Relaxed structures from a DFT study of TaCl5 adsorbed on bare NiSi(010), in the setting Pnma, whose b is the shortest axis

They can include metastable forms and reference structures, such as a clean host or a free molecule. Learned potentials proposed many of the starting structures, and made any amorphous part.

A slab (Cl5Ni40Si40Ta), relaxed in r2SCAN+rVV10 with the first 32 atoms held:
86
Lattice="10.1792 0 0 0 11.0949 0 0 0 28" pbc="T T F"
Si 4.181 0.468 5
Si 9.271 0.468 5
Si 1.636 2.305 5
Si 6.726 2.305 5
Ni 5.048 3.819 5
Ni 10.138 3.819 5
Ni 2.503 4.502 5
Ni 7.593 4.502 5
Si 4.181 6.016 5
Si 9.271 6.016 5
Si 1.636 7.853 5
Si 6.726 7.853 5
Ni 5.048 9.367 5
Ni 10.138 9.367 5
Ni 2.503 10.049 5
Ni 7.593 10.049 5
Ni 2.586 1.046 6.674
Ni 7.676 1.046 6.674
Ni 0.041 1.728 6.674
Ni 5.131 1.728 6.674
Si 3.453 3.242 6.674
Si 8.543 3.242 6.674
Si 0.908 5.079 6.674
Si 5.998 5.079 6.674
Ni 2.586 6.593 6.674
Ni 7.676 6.593 6.674
Ni 0.041 7.276 6.674
Ni 5.131 7.276 6.674
Si 3.453 8.79 6.674
Si 8.543 8.79 6.674
Si 0.908 10.627 6.674
Si 5.998 10.627 6.674
Si 4.167 5.82 8.177
Si 9.25 5.8 8.175
Si 1.637 8.043 8.17
Si 6.723 8.042 8.166
Si 4.168 0.573 8.408
Si 9.266 0.567 8.405
Si 1.633 2.2 8.411
Si 6.722 2.192 8.412
Ni 5.032 3.716 8.369
Ni 10.115 3.703 8.37
Ni 2.458 4.386 8.392
Ni 5.011 9.479 8.359
Ni 10.104 9.48 8.369
Ni 2.482 10.159 8.377
Ni 7.576 10.161 8.369
Ni 7.551 4.354 8.457
Ni 0.033 7.244 9.536
Ni 2.558 6.61 9.581
Ni 7.649 6.61 9.575
Ni 5.118 7.26 9.559
Si 3.414 8.702 9.89
Si 8.514 8.696 9.876
Si 0.822 5.139 9.962
Si 5.905 5.162 9.969
Ni 2.563 1.098 10.229
Ni 7.675 1.113 10.241
Ni 0.048 1.634 10.186
Ni 5.106 1.677 10.205
Si 3.489 3.325 10.202
Si 0.927 10.56 10.203
Si 6.073 10.57 10.178
Si 8.891 3.423 10.356
Si 6.707 2.881 11.364
Ni 2.472 4.992 11.5
Ni 7.614 4.992 11.461
Si 4.24 6.496 11.525
Si 9.296 6.614 11.534
Si 1.723 7.448 11.546
Ni 5.026 8.92 11.465
Ni 10.095 8.899 11.467
Si 4.138 0.007 11.587
Si 6.783 7.416 11.564
Ni 7.535 9.631 11.588
Ni 2.44 9.667 11.595
Si 9.211 0.057 11.698
Si 1.579 2.706 11.695
Ni 4.94 4.245 11.782
Ni 0.006 4.508 11.98
Cl 9.438 0.655 13.672
Cl 4.425 3.34 13.865
Ta 2.044 3.862 13.909
Cl 9.886 4.297 14.22
Cl 2.57 5.984 14.688
Cl 1.873 2.095 15.358

A slab (Cl5Ni40Si40Ta), relaxed in r2SCAN+rVV10 with the first 32 atoms held:
86
Lattice="10.1792 0 0 0 11.0949 0 0 0 28" pbc="T T F"
Si 4.181 0.468 5
Si 9.271 0.468 5
Si 1.636 2.305 5
Si 6.726 2.305 5
Ni 5.048 3.819 5
Ni 10.138 3.819 5
Ni 2.503 4.502 5
Ni 7.593 4.502 5
Si 4.181 6.016 5
Si 9.271 6.016 5
Si 1.636 7.853 5
Si 6.726 7.853 5
Ni 5.048 9.367 5
Ni 10.138 9.367 5
Ni 2.503 10.049 5
Ni 7.593 10.049 5
Ni 2.586 1.046 6.674
Ni 7.676 1.046 6.674
Ni 0.041 1.728 6.674
Ni 5.131 1.728 6.674
Si 3.453 3.242 6.674
Si 8.543 3.242 6.674
Si 0.908 5.079 6.674
Si 5.998 5.079 6.674
Ni 2.586 6.593 6.674
Ni 7.676 6.593 6.674
Ni 0.041 7.276 6.674
Ni 5.131 7.276 6.674
Si 3.453 8.79 6.674
Si 8.543 8.79 6.674
Si 0.908 10.627 6.674
Si 5.998 10.627 6.674
Si 4.184 5.84 8.174
Si 9.276 5.832 8.173
Si 1.614 8.045 8.185
Si 6.711 8.048 8.179
Ni 2.47 4.402 8.342
Si 4.163 0.566 8.389
Si 9.264 0.573 8.409
Si 1.631 2.21 8.409
Si 6.723 2.211 8.399
Ni 5.032 3.723 8.363
Ni 10.118 3.71 8.371
Ni 7.565 4.395 8.352
Ni 5.007 9.494 8.442
Ni 10.095 9.499 8.45
Ni 2.477 10.154 8.382
Ni 7.575 10.152 8.379
Ni 2.572 6.599 9.566
Ni 7.665 6.606 9.559
Ni 0.014 7.245 9.607
Ni 5.107 7.267 9.608
Si 0.876 5.145 9.9
Si 5.971 5.157 9.891
Si 3.349 8.697 9.956
Si 8.446 8.701 9.982
Ni 2.574 1.147 10.216
Ni 7.653 1.126 10.216
Ni 0.019 1.644 10.24
Ni 5.114 1.678 10.157
Si 3.509 3.332 10.168
Si 8.618 3.33 10.187
Si 6.111 10.54 10.248
Si 1.17 10.47 10.327
Si 9.191 10.981 11.425
Ni 2.473 4.955 11.51
Ni 7.562 4.974 11.507
Si 4.262 6.404 11.544
Si 6.75 7.314 11.517
Ni 10.147 8.883 11.477
Si 4.085 0.035 11.576
Si 1.599 2.763 11.618
Si 6.69 2.78 11.593
Ni 4.994 4.206 11.607
Ni 10.087 4.213 11.632
Si 9.352 6.424 11.588
Si 1.654 7.256 11.553
Ni 5.003 8.901 11.57
Ni 7.479 9.524 11.849
Ni 2.554 9.388 11.96
Cl 4.52 0.827 13.559
Ta 4.591 9.345 14.054
Cl 6.992 9.773 14.096
Cl 2.219 9.648 14.175
Cl 4.626 7.182 14.734
Cl 4.708 10.173 16.247

A slab (Cl5Ni40Si40Ta), relaxed in r2SCAN+rVV10 with the first 32 atoms held:
86
Lattice="10.1792 0 0 0 11.0949 0 0 0 28" pbc="T T F"
Si 4.181 0.468 5
Si 9.271 0.468 5
Si 1.636 2.305 5
Si 6.726 2.305 5
Ni 5.048 3.819 5
Ni 10.138 3.819 5
Ni 2.503 4.502 5
Ni 7.593 4.502 5
Si 4.181 6.016 5
Si 9.271 6.016 5
Si 1.636 7.853 5
Si 6.726 7.853 5
Ni 5.048 9.367 5
Ni 10.138 9.367 5
Ni 2.503 10.049 5
Ni 7.593 10.049 5
Ni 2.586 1.046 6.674
Ni 7.676 1.046 6.674
Ni 0.041 1.728 6.674
Ni 5.131 1.728 6.674
Si 3.453 3.242 6.674
Si 8.543 3.242 6.674
Si 0.908 5.079 6.674
Si 5.998 5.079 6.674
Ni 2.586 6.593 6.674
Ni 7.676 6.593 6.674
Ni 0.041 7.276 6.674
Ni 5.131 7.276 6.674
Si 3.453 8.79 6.674
Si 8.543 8.79 6.674
Si 0.908 10.627 6.674
Si 5.998 10.627 6.674
Si 4.168 5.798 8.158
Si 9.244 5.788 8.164
Si 1.628 8.062 8.152
Si 6.724 8.057 8.156
Si 4.162 0.576 8.4
Si 9.255 0.572 8.398
Si 1.643 2.183 8.427
Si 6.728 2.186 8.41
Ni 5.036 3.705 8.371
Ni 10.112 3.69 8.389
Ni 2.462 4.369 8.411
Ni 5.008 9.497 8.378
Ni 10.095 9.49 8.372
Ni 2.477 10.172 8.386
Ni 7.567 10.171 8.375
Ni 7.549 4.345 8.468
Ni 2.554 6.613 9.536
Ni 0.023 7.248 9.509
Ni 5.119 7.251 9.51
Ni 7.647 6.613 9.56
Si 0.81 5.155 9.936
Si 3.413 8.693 9.869
Si 8.504 8.704 9.87
Si 5.902 5.166 9.963
Ni 0.039 1.618 10.18
Ni 5.113 1.673 10.179
Si 3.541 3.321 10.227
Si 0.945 10.563 10.21
Si 6.046 10.579 10.208
Ni 2.582 1.107 10.287
Ni 7.665 1.123 10.255
Si 8.897 3.425 10.396
Si 6.68 2.896 11.387
Ni 5.009 8.886 11.436
Ni 10.107 8.895 11.444
Ni 2.494 5.012 11.452
Ni 7.606 5.003 11.465
Si 4.227 6.552 11.489
Si 9.268 6.638 11.505
Si 1.718 7.435 11.52
Si 6.77 7.411 11.547
Si 1.524 2.706 11.649
Ni 7.528 9.622 11.592
Ni 2.457 9.654 11.586
Si 4.172 0.036 11.714
Si 9.204 0.045 11.69
Ni 4.939 4.321 11.823
Ni 0.03 4.555 11.977
Cl 4.771 0.622 13.626
Cl 9.447 0.679 13.66
Ta 2.232 3.898 13.684
Cl 4.51 4.223 14.186
Cl 0.303 5.03 14.302
Cl 1.964 2.137 15.102

A slab (Cl5Ni40Si40Ta), relaxed in r2SCAN+rVV10 with the first 32 atoms held:
86
Lattice="10.1792 0 0 0 11.0949 0 0 0 28" pbc="T T F"
Si 4.181 0.468 5
Si 9.271 0.468 5
Si 1.636 2.305 5
Si 6.726 2.305 5
Ni 5.048 3.819 5
Ni 10.138 3.819 5
Ni 2.503 4.502 5
Ni 7.593 4.502 5
Si 4.181 6.016 5
Si 9.271 6.016 5
Si 1.636 7.853 5
Si 6.726 7.853 5
Ni 5.048 9.367 5
Ni 10.138 9.367 5
Ni 2.503 10.049 5
Ni 7.593 10.049 5
Ni 2.586 1.046 6.674
Ni 7.676 1.046 6.674
Ni 0.041 1.728 6.674
Ni 5.131 1.728 6.674
Si 3.453 3.242 6.674
Si 8.543 3.242 6.674
Si 0.908 5.079 6.674
Si 5.998 5.079 6.674
Ni 2.586 6.593 6.674
Ni 7.676 6.593 6.674
Ni 0.041 7.276 6.674
Ni 5.131 7.276 6.674
Si 3.453 8.79 6.674
Si 8.543 8.79 6.674
Si 0.908 10.627 6.674
Si 5.998 10.627 6.674
Si 4.178 5.82 8.175
Si 9.257 5.833 8.18
Si 1.622 8.045 8.178
Si 6.725 8.053 8.172
Si 9.27 0.577 8.425
Si 1.626 2.206 8.398
Si 6.7 2.198 8.405
Ni 5.026 3.708 8.379
Ni 10.126 3.715 8.374
Ni 2.473 4.382 8.386
Ni 7.543 4.383 8.387
Ni 5.012 9.481 8.354
Ni 10.088 9.485 8.391
Ni 2.495 10.163 8.362
Ni 7.572 10.161 8.372
Si 4.207 0.59 8.458
Ni 2.583 6.619 9.575
Ni 7.645 6.619 9.565
Ni 5.125 7.246 9.562
Ni 0.006 7.272 9.593
Si 0.871 5.187 9.886
Si 3.425 8.705 9.886
Si 5.925 5.136 9.965
Si 8.444 8.725 9.969
Ni 2.586 1.098 10.157
Ni 7.649 1.087 10.175
Si 3.535 3.322 10.214
Si 8.619 3.295 10.161
Si 1.022 10.549 10.184
Si 6.003 10.527 10.192
Ni 0.036 1.656 10.275
Ni 5.121 1.658 10.4
Ni 7.609 4.957 11.432
Ni 2.458 4.949 11.461
Si 4.235 6.444 11.515
Si 6.795 7.395 11.535
Ni 4.968 8.85 11.507
Ni 10.126 8.927 11.464
Si 9.21 11.054 11.519
Si 1.64 2.705 11.647
Si 6.774 2.769 11.622
Ni 10.111 4.176 11.59
Si 9.394 6.409 11.57
Si 1.712 7.389 11.583
Ni 2.445 9.601 11.631
Si 4.086 0.037 11.726
Ni 7.45 9.675 11.744
Ni 4.99 4.174 11.791
Ta 4.959 1.551 13.643
Cl 2.318 1.863 13.601
Cl 7.38 2.306 13.727
Cl 6.306 10.537 13.691
Cl 4.662 3.914 14.036
Cl 4.481 0.944 15.802

A slab (Cl5Ni40Si40Ta), relaxed in r2SCAN+rVV10 with the first 32 atoms held:
86
Lattice="10.1792 0 0 0 11.0949 0 0 0 28" pbc="T T F"
Si 4.181 0.468 5
Si 9.271 0.468 5
Si 1.636 2.305 5
Si 6.726 2.305 5
Ni 5.048 3.819 5
Ni 10.138 3.819 5
Ni 2.503 4.502 5
Ni 7.593 4.502 5
Si 4.181 6.016 5
Si 9.271 6.016 5
Si 1.636 7.853 5
Si 6.726 7.853 5
Ni 5.048 9.367 5
Ni 10.138 9.367 5
Ni 2.503 10.049 5
Ni 7.593 10.049 5
Ni 2.586 1.046 6.674
Ni 7.676 1.046 6.674
Ni 0.041 1.728 6.674
Ni 5.131 1.728 6.674
Si 3.453 3.242 6.674
Si 8.543 3.242 6.674
Si 0.908 5.079 6.674
Si 5.998 5.079 6.674
Ni 2.586 6.593 6.674
Ni 7.676 6.593 6.674
Ni 0.041 7.276 6.674
Ni 5.131 7.276 6.674
Si 3.453 8.79 6.674
Si 8.543 8.79 6.674
Si 0.908 10.627 6.674
Si 5.998 10.627 6.674
Si 4.182 5.826 8.17
Si 9.268 5.828 8.167
Si 6.712 8.048 8.177
Si 1.616 8.068 8.175
Si 4.178 0.573 8.411
Si 9.267 0.582 8.412
Si 1.631 2.206 8.405
Si 6.713 2.201 8.408
Ni 5.026 3.71 8.377
Ni 10.121 3.708 8.369
Ni 2.47 4.389 8.37
Ni 7.556 4.39 8.359
Ni 5.003 9.482 8.391
Ni 2.481 10.166 8.369
Ni 7.577 10.152 8.369
Ni 10.096 9.514 8.456
Ni 2.578 6.625 9.537
Ni 7.663 6.609 9.561
Ni 0.014 7.259 9.576
Ni 5.102 7.26 9.582
Si 0.879 5.173 9.877
Si 5.96 5.167 9.89
Si 3.367 8.731 9.963
Si 8.449 8.707 9.97
Ni 2.592 1.138 10.187
Ni 7.65 1.097 10.204
Ni 0.041 1.66 10.242
Ni 5.107 1.676 10.228
Si 3.47 3.308 10.203
Si 8.618 3.299 10.178
Si 6.035 10.543 10.203
Si 1.25 10.447 10.352
Si 9.249 10.989 11.368
Ni 7.571 4.948 11.466
Ni 2.46 4.97 11.468
Si 4.269 6.418 11.547
Si 1.664 7.259 11.535
Si 6.784 7.372 11.526
Ni 5.016 8.877 11.502
Ni 10.158 8.877 11.463
Si 6.683 2.766 11.586
Ni 4.984 4.199 11.594
Ni 10.08 4.237 11.589
Si 9.329 6.453 11.566
Si 4.127 0.069 11.695
Si 1.577 2.716 11.7
Ni 7.484 9.622 11.784
Ni 2.55 9.369 11.977
Cl 1.797 2.123 13.675
Ta 4.59 10.012 13.911
Cl 6.971 10.523 13.872
Cl 2.252 9.576 14.219
Cl 5.109 7.887 14.693
Cl 4.417 0.694 15.346

A slab (Cl5Ni40Si40Ta), relaxed in rev-vdW-DF2 with the first 32 atoms held:
86
Lattice="10.2708 0 0 0 11.1947 0 0 0 28.252" pbc="T T F"
Si 4.219 0.472 5.045
Si 9.354 0.472 5.045
Si 1.651 2.326 5.045
Si 6.787 2.326 5.045
Ni 5.093 3.853 5.045
Ni 10.229 3.853 5.045
Ni 2.526 4.543 5.045
Ni 7.661 4.543 5.045
Si 4.219 6.07 5.045
Si 9.354 6.07 5.045
Si 1.651 7.924 5.045
Si 6.787 7.924 5.045
Ni 5.093 9.451 5.045
Ni 10.229 9.451 5.045
Ni 2.526 10.139 5.045
Ni 7.661 10.139 5.045
Ni 2.609 1.055 6.734
Ni 7.745 1.055 6.734
Ni 0.041 1.744 6.734
Ni 5.177 1.744 6.734
Si 3.484 3.271 6.734
Si 8.62 3.271 6.734
Si 0.916 5.125 6.734
Si 6.052 5.125 6.734
Ni 2.609 6.652 6.734
Ni 7.745 6.652 6.734
Ni 0.041 7.341 6.734
Ni 5.177 7.341 6.734
Si 3.484 8.869 6.734
Si 8.62 8.869 6.734
Si 0.916 10.723 6.734
Si 6.052 10.723 6.734
Si 4.213 5.91 8.26
Si 9.352 5.908 8.262
Si 1.617 8.095 8.271
Si 6.76 8.102 8.267
Ni 5.074 3.765 8.431
Ni 10.205 3.755 8.439
Ni 2.491 4.446 8.41
Ni 7.636 4.441 8.416
Ni 2.497 10.232 8.445
Ni 7.643 10.233 8.439
Si 4.185 0.567 8.458
Si 9.337 0.572 8.485
Si 1.627 2.23 8.482
Si 6.772 2.235 8.468
Ni 5.052 9.576 8.517
Ni 10.185 9.573 8.505
Ni 2.593 6.661 9.682
Ni 7.733 6.673 9.677
Ni 0.011 7.308 9.736
Ni 5.15 7.325 9.733
Si 0.896 5.18 9.986
Si 6.045 5.189 9.971
Si 3.388 8.784 10.042
Si 8.535 8.798 10.07
Ni 5.158 1.708 10.223
Si 3.518 3.357 10.239
Ni 2.585 1.146 10.297
Ni 7.726 1.133 10.293
Ni 0.013 1.666 10.324
Si 8.684 3.362 10.258
Si 6.175 10.647 10.312
Si 1.136 10.578 10.371
Ni 2.489 4.978 11.626
Ni 7.629 4.998 11.622
Si 6.809 7.42 11.647
Ni 10.233 9.009 11.588
Si 9.275 11.135 11.592
Si 4.135 0.08 11.657
Si 6.761 2.76 11.714
Ni 5.048 4.18 11.673
Ni 10.182 4.206 11.715
Si 4.332 6.375 11.664
Si 9.464 6.426 11.724
Si 1.693 7.382 11.681
Ni 5.046 9.045 11.653
Si 1.613 2.748 11.751
Ni 7.549 9.649 11.939
Ni 2.575 9.546 12.04
Cl 4.562 0.9 13.659
Ta 4.557 9.516 14.149
Cl 6.978 9.881 14.199
Cl 2.183 9.893 14.251
Cl 4.508 7.324 14.777
Cl 4.687 10.306 16.359

A slab (Cl5Ni40Si40Ta), relaxed in vdW-DF2 with the first 32 atoms held:
86
Lattice="10.5823 0 0 0 11.5342 0 0 0 29.1088" pbc="T T F"
Si 4.347 0.486 5.198
Si 9.638 0.486 5.198
Si 1.701 2.396 5.198
Si 6.992 2.396 5.198
Ni 5.248 3.97 5.198
Ni 10.54 3.97 5.198
Ni 2.602 4.68 5.198
Ni 7.894 4.68 5.198
Si 4.347 6.254 5.198
Si 9.638 6.254 5.198
Si 1.701 8.164 5.198
Si 6.992 8.164 5.198
Ni 5.248 9.738 5.198
Ni 10.54 9.738 5.198
Ni 2.602 10.447 5.198
Ni 7.894 10.447 5.198
Ni 2.688 1.087 6.938
Ni 7.98 1.087 6.938
Ni 0.043 1.796 6.938
Ni 5.334 1.796 6.938
Si 3.59 3.37 6.938
Si 8.881 3.37 6.938
Si 0.944 5.28 6.938
Si 6.236 5.28 6.938
Ni 2.688 6.854 6.938
Ni 7.98 6.854 6.938
Ni 0.043 7.564 6.938
Ni 5.334 7.564 6.938
Si 3.59 9.138 6.938
Si 8.881 9.138 6.938
Si 0.944 11.048 6.938
Si 6.236 11.048 6.938
Si 4.296 0.487 8.637
Si 9.609 0.474 8.649
Ni 10.546 3.968 8.646
Si 4.316 6.21 8.616
Si 9.608 6.192 8.592
Si 1.67 8.223 8.62
Si 6.944 8.235 8.615
Ni 7.895 10.444 8.638
Si 1.678 2.384 8.673
Si 6.968 2.389 8.656
Ni 5.259 3.985 8.666
Ni 2.607 4.628 8.663
Ni 7.899 4.625 8.66
Ni 10.537 9.792 8.7
Ni 2.6 10.438 8.668
Ni 5.236 9.81 8.768
Si 0.935 5.327 10.339
Si 6.274 5.358 10.341
Ni 2.646 6.877 10.278
Ni 7.959 6.914 10.252
Ni 5.274 7.541 10.328
Ni 10.563 7.52 10.26
Ni 7.986 1.129 10.431
Ni 0.03 1.694 10.423
Ni 5.32 1.732 10.381
Si 3.614 3.332 10.412
Si 8.955 3.335 10.413
Si 3.513 9.076 10.425
Si 8.852 9.123 10.401
Ni 2.658 1.148 10.482
Si 1.106 10.991 10.513
Si 6.346 11.07 10.474
Ni 5.26 4.035 11.856
Ni 10.522 4.068 11.937
Ni 2.558 4.713 11.888
Ni 7.917 4.753 11.881
Ni 10.534 9.649 11.901
Si 4.266 0.292 11.965
Si 9.631 0.26 12.038
Si 7.028 2.617 11.994
Si 4.347 6.132 11.99
Si 6.964 8.121 12.002
Ni 5.203 9.69 11.972
Si 1.65 2.575 12.085
Si 9.687 6.238 12.091
Si 1.566 7.979 12.077
Ni 7.845 10.299 12.124
Ni 2.635 10.105 12.306
Cl 4.591 1.237 14.024
Ta 4.697 10.152 14.572
Cl 2.255 10.478 14.64
Cl 7.135 10.543 14.633
Cl 4.623 7.879 15.035
Cl 4.749 10.894 16.838

A slab (Cl5Ni40Si40Ta), relaxed in rev-vdW-DF2 with the first 32 atoms held:
86
Lattice="10.2708 0 0 0 11.1947 0 0 0 28.252" pbc="T T F"
Si 4.219 0.472 5.045
Si 9.354 0.472 5.045
Si 1.651 2.326 5.045
Si 6.787 2.326 5.045
Ni 5.093 3.853 5.045
Ni 10.229 3.853 5.045
Ni 2.526 4.543 5.045
Ni 7.661 4.543 5.045
Si 4.219 6.07 5.045
Si 9.354 6.07 5.045
Si 1.651 7.924 5.045
Si 6.787 7.924 5.045
Ni 5.093 9.451 5.045
Ni 10.229 9.451 5.045
Ni 2.526 10.139 5.045
Ni 7.661 10.139 5.045
Ni 2.609 1.055 6.734
Ni 7.745 1.055 6.734
Ni 0.041 1.744 6.734
Ni 5.177 1.744 6.734
Si 3.484 3.271 6.734
Si 8.62 3.271 6.734
Si 0.916 5.125 6.734
Si 6.052 5.125 6.734
Ni 2.609 6.652 6.734
Ni 7.745 6.652 6.734
Ni 0.041 7.341 6.734
Ni 5.177 7.341 6.734
Si 3.484 8.869 6.734
Si 8.62 8.869 6.734
Si 0.916 10.723 6.734
Si 6.052 10.723 6.734
Si 4.195 5.862 8.237
Si 9.319 5.857 8.244
Si 1.633 8.123 8.232
Si 6.777 8.115 8.239
Ni 5.08 3.744 8.437
Ni 10.2 3.732 8.45
Ni 5.054 9.58 8.444
Ni 10.186 9.58 8.446
Ni 7.634 10.255 8.45
Si 4.186 0.58 8.47
Si 9.324 0.583 8.476
Si 1.641 2.204 8.5
Si 6.78 2.209 8.488
Ni 2.484 4.408 8.479
Ni 7.619 4.388 8.527
Ni 2.493 10.259 8.463
Ni 2.576 6.676 9.64
Ni 0.025 7.305 9.617
Ni 5.165 7.307 9.614
Ni 7.712 6.671 9.672
Si 3.458 8.774 9.948
Si 0.836 5.185 10.015
Si 5.966 5.195 10.044
Si 8.595 8.782 9.953
Ni 7.728 1.129 10.347
Ni 0.032 1.642 10.278
Ni 5.156 1.688 10.256
Si 3.577 3.351 10.301
Si 0.947 10.652 10.301
Si 6.092 10.669 10.285
Ni 2.602 1.109 10.367
Si 8.914 3.435 10.431
Si 6.73 2.871 11.554
Ni 2.522 5.048 11.562
Ni 7.666 5.015 11.575
Si 4.29 6.579 11.615
Si 9.381 6.627 11.623
Si 1.763 7.532 11.649
Ni 5.057 8.963 11.552
Ni 10.195 8.968 11.565
Si 6.869 7.51 11.682
Ni 7.596 9.729 11.673
Ni 2.487 9.755 11.675
Si 4.207 0.044 11.807
Si 9.277 0.053 11.795
Si 1.569 2.692 11.758
Ni 4.986 4.329 11.916
Ni 0.024 4.498 12.032
Cl 4.848 0.638 13.724
Cl 9.529 0.691 13.779
Ta 2.266 3.917 13.795
Cl 4.541 4.273 14.314
Cl 0.335 5.052 14.409
Cl 2.006 2.122 15.186

A slab (Cl5Ni40Si40Ta), relaxed in vdW-DF2 with the first 32 atoms held:
86
Lattice="10.5823 0 0 0 11.5342 0 0 0 29.1088" pbc="T T F"
Si 4.347 0.486 5.198
Si 9.638 0.486 5.198
Si 1.701 2.396 5.198
Si 6.992 2.396 5.198
Ni 5.248 3.97 5.198
Ni 10.54 3.97 5.198
Ni 2.602 4.68 5.198
Ni 7.894 4.68 5.198
Si 4.347 6.254 5.198
Si 9.638 6.254 5.198
Si 1.701 8.164 5.198
Si 6.992 8.164 5.198
Ni 5.248 9.738 5.198
Ni 10.54 9.738 5.198
Ni 2.602 10.447 5.198
Ni 7.894 10.447 5.198
Ni 2.688 1.087 6.938
Ni 7.98 1.087 6.938
Ni 0.043 1.796 6.938
Ni 5.334 1.796 6.938
Si 3.59 3.37 6.938
Si 8.881 3.37 6.938
Si 0.944 5.28 6.938
Si 6.236 5.28 6.938
Ni 2.688 6.854 6.938
Ni 7.98 6.854 6.938
Ni 0.043 7.564 6.938
Ni 5.334 7.564 6.938
Si 3.59 9.138 6.938
Si 8.881 9.138 6.938
Si 0.944 11.048 6.938
Si 6.236 11.048 6.938
Ni 5.258 3.957 8.645
Si 4.31 6.168 8.575
Si 9.61 6.184 8.601
Si 1.657 8.223 8.602
Si 6.971 8.24 8.591
Si 4.304 0.507 8.66
Si 9.618 0.524 8.695
Si 1.671 2.365 8.696
Si 6.973 2.38 8.677
Ni 10.545 3.961 8.662
Ni 2.604 4.606 8.704
Ni 7.895 4.612 8.684
Ni 5.245 9.811 8.681
Ni 10.541 9.811 8.699
Ni 2.603 10.46 8.66
Ni 7.911 10.462 8.66
Ni 2.652 6.881 10.246
Ni 7.937 6.876 10.242
Ni 5.304 7.512 10.181
Si 0.941 5.328 10.344
Si 6.212 5.341 10.335
Ni 0.014 7.504 10.287
Si 3.568 9.038 10.296
Si 8.866 9.036 10.311
Ni 5.309 1.745 10.438
Si 3.631 3.331 10.44
Si 0.981 11.128 10.433
Si 6.27 11.111 10.433
Ni 7.972 1.159 10.506
Ni 0.036 1.746 10.532
Si 8.972 3.359 10.46
Ni 2.689 1.168 10.554
Ni 5.23 9.609 11.764
Ni 10.498 9.686 11.794
Ni 2.619 4.801 11.909
Ni 7.866 4.768 11.866
Ni 2.567 10.315 11.864
Ni 7.828 10.262 11.873
Si 6.941 2.659 11.994
Ni 5.195 4.136 11.967
Ni 10.567 4.117 11.989
Si 4.365 6.338 12.007
Si 9.6 6.253 12.014
Si 1.678 8.198 12.024
Si 4.341 0.215 12.1
Si 9.526 0.259 12.136
Si 6.956 8.102 12.073
Si 1.702 2.577 12.186
Cl 4.829 0.783 14.11
Cl 9.521 0.936 14.161
Ta 2.366 3.84 14.329
Cl 4.56 4.224 15.03
Cl 0.943 5.508 15.092
Cl 1.781 2.093 15.751
